Relaxed structures: Pna21 MgSiN2(010) on Fm-3m Rb2S(111)

2 cells of MgSiN2(010) on 2 of Rb2S(111), with [100] along [10-1]; the film is strained by +3.7% and −5.0% in the plane and +0.4% along its normal. The learned potential PET-MAD placed the film on the substrate, for up to three pairs of terminations. DFT then relaxed up to 6 Å on each side of the interface, with the rest of the substrate held and the rest of the film rigid, and the same atoms of each slab alone.

The interface (24 Mg, 48 N, 20 Rb, 10 S and 24 Si atoms), relaxed in r2SCAN+rVV10:
126
Lattice="5.4566 0 0 0 9.4512 0 0 0 53.76" pbc="T T F"
Rb 2.728 1.582 6.605
Rb 0 6.307 6.605
S 0.002 3.163 7.77
S 2.73 7.889 7.77
Rb 0.002 0.004 8.928
Rb 2.73 4.73 8.928
Rb 0 3.15 11.151
Rb 2.728 7.876 11.151
S 0 0 12.264
S 2.728 4.726 12.264
Rb 2.728 1.575 13.378
Rb 0 6.301 13.378
Rb 0 0 15.606
Rb 2.728 4.726 15.606
S 2.728 1.575 16.72
S 0 6.301 16.72
Rb 0 3.15 17.834
Rb 2.728 7.876 17.834
Rb 2.728 1.575 20.061
Rb 0 6.301 20.061
S 0 3.15 21.175
S 2.728 7.876 21.175
Rb 5.437 0.005 22.145
Rb 2.755 4.711 22.326
Rb 2.642 7.781 24.482
Rb 0.058 3.214 24.634
S 5.299 0.008 25.303
S 2.896 4.723 25.889
Rb 2.574 1.374 26.332
Rb 0.004 6.717 26.967
Mg 3.083 4.424 28.31
N 3.425 2.498 28.954
N 3.496 7.447 29.046
Mg 3.635 0.023 29.249
N 1.557 0.493 29.385
N 1.574 5.306 29.361
Si 1.958 2.081 29.574
Si 2.061 6.882 29.596
Mg 4.531 2.509 30.735
N 1.056 2.924 30.676
N 1.027 7.626 30.695
Si 0.954 4.642 30.84
Mg 4.571 6.964 30.753
Si 0.909 9.34 30.86
N 4.681 0.343 31.043
N 4.725 4.952 31.077
N 1.972 5.024 32.242
N 1.943 0.283 32.251
Si 3.695 4.612 32.435
Si 3.682 9.348 32.427
Mg 1.799 2.371 32.531
Mg 1.819 7.102 32.537
N 3.762 2.901 32.635
N 3.798 7.634 32.606
N 4.316 0.542 33.894
N 4.316 5.274 33.903
Mg 0.835 4.739 34.036
Mg 0.83 0.008 34.051
Si 4.417 2.252 34.081
Si 4.422 6.981 34.077
N 0.693 2.648 34.27
N 0.693 7.373 34.27
N 3.421 2.648 35.497
N 3.421 7.373 35.497
Mg 3.562 0.003 35.719
Si 1.69 2.257 35.681
Mg 3.562 4.729 35.719
Si 1.69 6.983 35.681
N 1.584 0.552 35.874
N 1.584 5.278 35.874
N 1.033 2.913 37.127
N 1.033 7.638 37.127
Mg 4.52 2.364 37.291
Si 0.936 4.619 37.322
Mg 4.52 7.089 37.291
Si 0.936 9.345 37.322
N 4.668 0.28 37.513
N 4.668 5.005 37.513
N 1.939 0.281 38.729
N 1.939 5.006 38.729
Si 3.664 4.619 38.921
Si 3.664 9.345 38.921
Mg 1.792 2.364 38.95
Mg 1.792 7.09 38.95
N 3.761 2.912 39.113
N 3.761 7.638 39.113
N 4.312 0.552 40.369
N 4.312 5.278 40.369
Mg 0.833 0.004 40.523
Mg 0.833 4.73 40.523
Si 4.418 2.258 40.56
Si 4.418 6.983 40.56
N 0.693 2.648 40.744
N 0.693 7.373 40.744
N 3.421 2.648 41.971
N 3.421 7.373 41.971
Mg 3.562 0.003 42.193
Si 1.69 2.257 42.155
Mg 3.562 4.729 42.193
Si 1.69 6.983 42.155
N 1.59 0.551 42.349
N 1.59 5.276 42.349
N 1.047 2.912 43.603
N 1.047 7.638 43.603
Mg 4.532 2.377 43.712
Mg 4.532 7.102 43.712
Si 0.945 4.618 43.802
Si 0.945 9.344 43.802
N 4.671 0.289 43.978
N 4.671 5.015 43.978
N 1.942 0.276 45.209
N 1.942 5.002 45.209
Si 3.659 4.638 45.393
Si 3.659 9.363 45.393
Mg 1.831 2.357 45.453
N 3.756 2.927 45.548
Mg 1.831 7.083 45.453
N 3.756 7.653 45.548
Si 4.717 2.165 46.69
Si 4.717 6.891 46.69
N 4.319 0.558 46.837
N 4.319 5.284 46.837
Mg 0.845 4.694 47.06
Mg 0.845 9.42 47.06
N 0.75 2.641 47.166
N 0.75 7.367 47.166

The strained slab of Pna21 MgSiN2(010) alone (24 Mg, 48 N and 24 Si atoms), relaxed in r2SCAN+rVV10:
96
Lattice="5.4566 0 0 0 9.4512 0 0 0 32" pbc="T T F"
N 3.48 2.639 6.945
N 3.48 7.365 6.945
Mg 3.58 4.694 7.052
Mg 3.58 9.42 7.052
N 1.593 0.554 7.278
N 1.593 5.279 7.278
Si 1.988 2.16 7.421
Si 1.988 6.885 7.42
N 1.023 2.923 8.562
N 1.023 7.648 8.563
Mg 4.552 2.355 8.659
Si 0.927 4.635 8.72
Mg 4.552 7.081 8.659
Si 0.927 9.361 8.72
N 4.667 0.279 8.905
N 4.666 5.005 8.905
N 1.936 0.289 10.138
N 1.936 5.014 10.138
Si 3.667 4.617 10.312
Si 3.667 9.342 10.312
Mg 1.802 2.378 10.4
Mg 1.802 7.103 10.4
N 3.773 2.909 10.51
N 3.773 7.635 10.51
N 4.314 0.547 11.768
N 4.314 5.273 11.768
Mg 0.828 0.009 11.927
Mg 0.828 4.735 11.927
Si 4.417 2.255 11.961
Si 4.418 6.981 11.961
N 0.69 2.647 12.149
N 0.69 7.373 12.149
N 3.418 2.647 13.376
N 3.418 7.373 13.376
Mg 3.559 0.003 13.598
Si 1.687 2.257 13.56
Mg 3.559 4.728 13.598
Si 1.687 6.983 13.56
N 1.581 0.552 13.753
N 1.581 5.278 13.753
N 1.03 2.912 15.007
N 1.03 7.638 15.007
Mg 4.518 2.363 15.17
Si 0.933 4.619 15.201
Mg 4.518 7.089 15.17
Si 0.933 9.344 15.201
N 4.665 0.279 15.392
N 4.665 5.005 15.392
N 1.936 0.28 16.609
N 1.936 5.006 16.609
Mg 1.789 2.364 16.83
Si 3.661 4.619 16.8
Mg 1.789 7.089 16.83
Si 3.661 9.344 16.8
N 3.758 2.912 16.992
N 3.758 7.638 16.992
N 4.309 0.552 18.248
N 4.309 5.277 18.248
Mg 0.83 0.004 18.402
Si 4.416 2.257 18.439
Mg 0.83 4.729 18.402
Si 4.416 6.983 18.439
N 0.69 2.647 18.623
N 0.69 7.373 18.623
N 3.418 2.647 19.85
N 3.418 7.373 19.85
Si 1.687 2.257 20.034
Si 1.687 6.983 20.034
Mg 3.559 0.003 20.072
Mg 3.559 4.728 20.072
N 1.588 0.55 20.228
N 1.588 5.276 20.228
N 1.044 2.912 21.483
N 1.044 7.637 21.483
Mg 4.53 2.376 21.591
Mg 4.53 7.102 21.591
Si 0.942 4.617 21.681
Si 0.942 9.343 21.681
N 4.668 0.289 21.857
N 4.668 5.015 21.857
N 1.939 0.276 23.088
N 1.939 5.001 23.088
Mg 1.828 2.357 23.332
Si 3.657 4.637 23.272
Mg 1.828 7.082 23.332
Si 3.657 9.363 23.272
N 3.753 2.927 23.427
N 3.753 7.652 23.427
Si 4.714 2.165 24.569
Si 4.714 6.891 24.569
N 4.317 0.557 24.716
N 4.317 5.283 24.716
Mg 0.842 4.694 24.939
Mg 0.842 9.419 24.939
N 0.747 2.641 25.046
N 0.747 7.366 25.046

The interface (24 Mg, 48 N, 20 Rb, 10 S and 24 Si atoms), relaxed in r2SCAN+rVV10:
126
Lattice="5.4566 0 0 0 9.4512 0 0 0 53.76" pbc="T T F"
Rb 2.728 1.582 6.968
Rb 0 6.307 6.968
S 0.002 3.163 8.133
S 2.73 7.889 8.133
Rb 0.002 0.004 9.291
Rb 2.73 4.73 9.291
Rb 0 3.15 11.513
Rb 2.728 7.876 11.513
S 0 0 12.627
S 2.728 4.726 12.627
Rb 2.728 1.575 13.741
Rb 0 6.301 13.741
Rb 0 0 15.969
Rb 2.728 4.726 15.969
S 2.728 1.575 17.082
S 0 6.301 17.082
Rb 0 3.15 18.196
Rb 2.728 7.876 18.196
Rb 2.728 1.575 20.424
Rb 0 6.301 20.424
S 0 3.15 21.538
S 2.728 7.876 21.538
Rb 2.669 4.758 22.58
Rb 0.06 9.427 22.69
Rb 5.286 3.224 24.797
Rb 2.848 7.83 24.956
S 2.217 4.798 25.803
S 0.389 0.01 26.028
Rb 3.035 1.597 26.324
Rb 5.092 6.315 26.869
Mg 1.815 4.534 28.486
N 3.391 8.776 28.53
Mg 1.406 9.403 28.503
N 3.769 3.969 28.589
N 1.636 6.541 29.034
N 1.809 1.94 29.054
Si 3.147 7.282 29.129
Si 3.401 2.509 29.211
N 4.383 6.696 30.196
N 4.529 1.863 30.298
Si 0.784 2.347 30.412
Mg 4.396 4.656 30.386
Si 0.674 7.065 30.389
Mg 4.273 9.3 30.356
N 0.882 4.048 30.545
N 0.806 8.772 30.527
N 1.326 6.409 31.848
N 1.415 1.675 31.862
Si 1.49 4.695 32.009
Mg 3.313 6.922 32.047
Si 1.476 9.411 31.999
Mg 3.367 2.229 32.057
N 3.233 4.327 32.203
N 3.2 9.002 32.212
N 0.497 4.287 33.434
N 0.48 9.023 33.424
Si 4.229 4.682 33.627
Si 4.208 9.401 33.614
Mg 0.635 2.2 33.671
Mg 0.619 6.948 33.678
N 4.116 1.661 33.825
N 4.116 6.386 33.825
N 3.564 4.026 35.078
N 3.564 8.752 35.078
Mg 1.595 4.575 35.241
Mg 1.595 9.301 35.241
Si 3.467 2.32 35.272
Si 3.467 7.046 35.272
N 1.743 1.934 35.464
N 1.743 6.659 35.464
N 4.47 1.932 36.68
N 4.47 6.658 36.68
Si 0.739 2.32 36.871
Mg 4.324 4.575 36.901
Si 0.739 7.045 36.871
Mg 4.324 9.3 36.901
N 0.836 4.026 37.063
N 0.836 8.752 37.063
N 1.387 1.661 38.319
N 1.387 6.387 38.319
Mg 3.365 2.209 38.474
Si 1.494 4.681 38.51
Mg 3.365 6.935 38.474
Si 1.494 9.407 38.51
N 3.224 4.291 38.694
N 3.224 9.017 38.694
N 0.496 4.291 39.922
N 0.496 9.017 39.922
Mg 0.637 2.21 40.143
Si 4.222 4.681 40.105
Mg 0.637 6.936 40.143
Si 4.222 9.407 40.105
N 4.116 1.661 40.298
N 4.116 6.386 40.298
N 3.564 4.026 41.552
N 3.564 8.752 41.552
Si 3.467 2.32 41.746
Mg 1.595 4.575 41.715
Si 3.467 7.046 41.746
Mg 1.595 9.301 41.715
N 1.742 1.929 41.941
N 1.742 6.655 41.941
N 4.467 1.938 43.159
N 4.467 6.664 43.159
Si 0.741 2.323 43.349
Mg 4.334 4.572 43.344
Si 0.741 7.049 43.349
Mg 4.334 9.298 43.344
N 0.853 4.034 43.522
N 0.853 8.759 43.522
N 1.385 1.673 44.808
N 1.385 6.399 44.808
Mg 3.345 2.24 44.998
Si 1.487 4.693 44.981
Mg 3.345 6.966 44.998
Si 1.487 9.418 44.981
N 3.21 4.279 45.159
N 3.21 9.005 45.159
Si 4.355 0.14 46.3
N 0.481 4.254 46.333
Si 4.355 4.866 46.3
N 0.481 8.979 46.333
Mg 0.563 2.247 46.637
Mg 0.563 6.973 46.637
N 4.104 1.669 46.809
N 4.104 6.395 46.809

The strained slab of Pna21 MgSiN2(010) alone (24 Mg, 48 N and 24 Si atoms), relaxed in r2SCAN+rVV10:
96
Lattice="5.4566 0 0 0 9.4512 0 0 0 32" pbc="T T F"
N 3.576 4.033 6.866
N 3.576 8.758 6.866
Mg 1.66 4.615 7.049
Mg 1.66 9.34 7.049
N 1.746 1.891 7.357
Si 3.33 2.503 7.38
N 1.746 6.616 7.357
Si 3.33 7.228 7.38
N 4.475 1.916 8.528
N 4.475 6.641 8.528
Si 0.74 2.332 8.708
Mg 4.338 4.604 8.676
Si 0.74 7.057 8.708
Mg 4.338 9.33 8.676
N 0.84 4.039 8.882
N 0.84 8.764 8.882
N 1.374 1.676 10.171
N 1.374 6.401 10.171
Mg 3.35 2.21 10.338
Si 1.49 4.69 10.339
Mg 3.35 6.935 10.338
Si 1.49 9.416 10.339
N 3.223 4.3 10.52
N 3.223 9.026 10.52
N 0.492 4.292 11.752
N 0.492 9.017 11.752
Si 4.221 4.681 11.934
Si 4.222 9.406 11.934
Mg 0.629 2.212 11.989
Mg 0.629 6.938 11.989
N 4.117 1.662 12.133
N 4.117 6.388 12.133
N 3.565 4.028 13.387
N 3.565 8.753 13.387
Si 3.468 2.322 13.581
Mg 1.596 4.577 13.55
Si 3.468 7.047 13.581
Mg 1.596 9.303 13.55
N 1.743 1.935 13.772
N 1.743 6.661 13.772
N 4.471 1.934 14.989
N 4.471 6.66 14.989
Si 0.74 2.321 15.18
Mg 4.325 4.577 15.21
Si 0.74 7.047 15.18
Mg 4.325 9.302 15.21
N 0.837 4.028 15.372
N 0.837 8.754 15.372
N 1.388 1.663 16.628
N 1.388 6.389 16.628
Mg 3.366 2.211 16.782
Si 1.494 4.683 16.819
Mg 3.366 6.936 16.782
Si 1.494 9.408 16.819
N 3.225 4.293 17.003
N 3.225 9.018 17.003
N 0.497 4.293 18.23
N 0.497 9.018 18.23
Si 4.223 4.683 18.414
Si 4.223 9.409 18.414
Mg 0.638 2.212 18.452
Mg 0.638 6.937 18.452
N 4.117 1.662 18.607
N 4.117 6.388 18.607
N 3.565 4.028 19.86
N 3.565 8.753 19.86
Mg 1.596 4.577 20.024
Mg 1.596 9.303 20.024
Si 3.468 2.322 20.055
Si 3.468 7.047 20.055
N 1.743 1.931 20.25
N 1.743 6.657 20.25
N 4.467 1.94 21.468
N 4.467 6.665 21.468
Si 0.741 2.325 21.657
Mg 4.335 4.574 21.653
Si 0.741 7.05 21.657
Mg 4.335 9.3 21.653
N 0.854 4.035 21.831
N 0.854 8.761 21.831
N 1.386 1.675 23.116
N 1.386 6.4 23.116
Mg 3.346 2.242 23.306
Si 1.488 4.694 23.29
Mg 3.346 6.968 23.306
Si 1.488 9.42 23.29
N 3.211 4.281 23.468
N 3.211 9.006 23.468
Si 4.356 0.142 24.609
N 0.482 4.255 24.641
Si 4.356 4.867 24.609
N 0.482 8.981 24.641
Mg 0.564 2.249 24.945
Mg 0.564 6.975 24.945
N 4.104 1.671 25.118
N 4.104 6.396 25.118
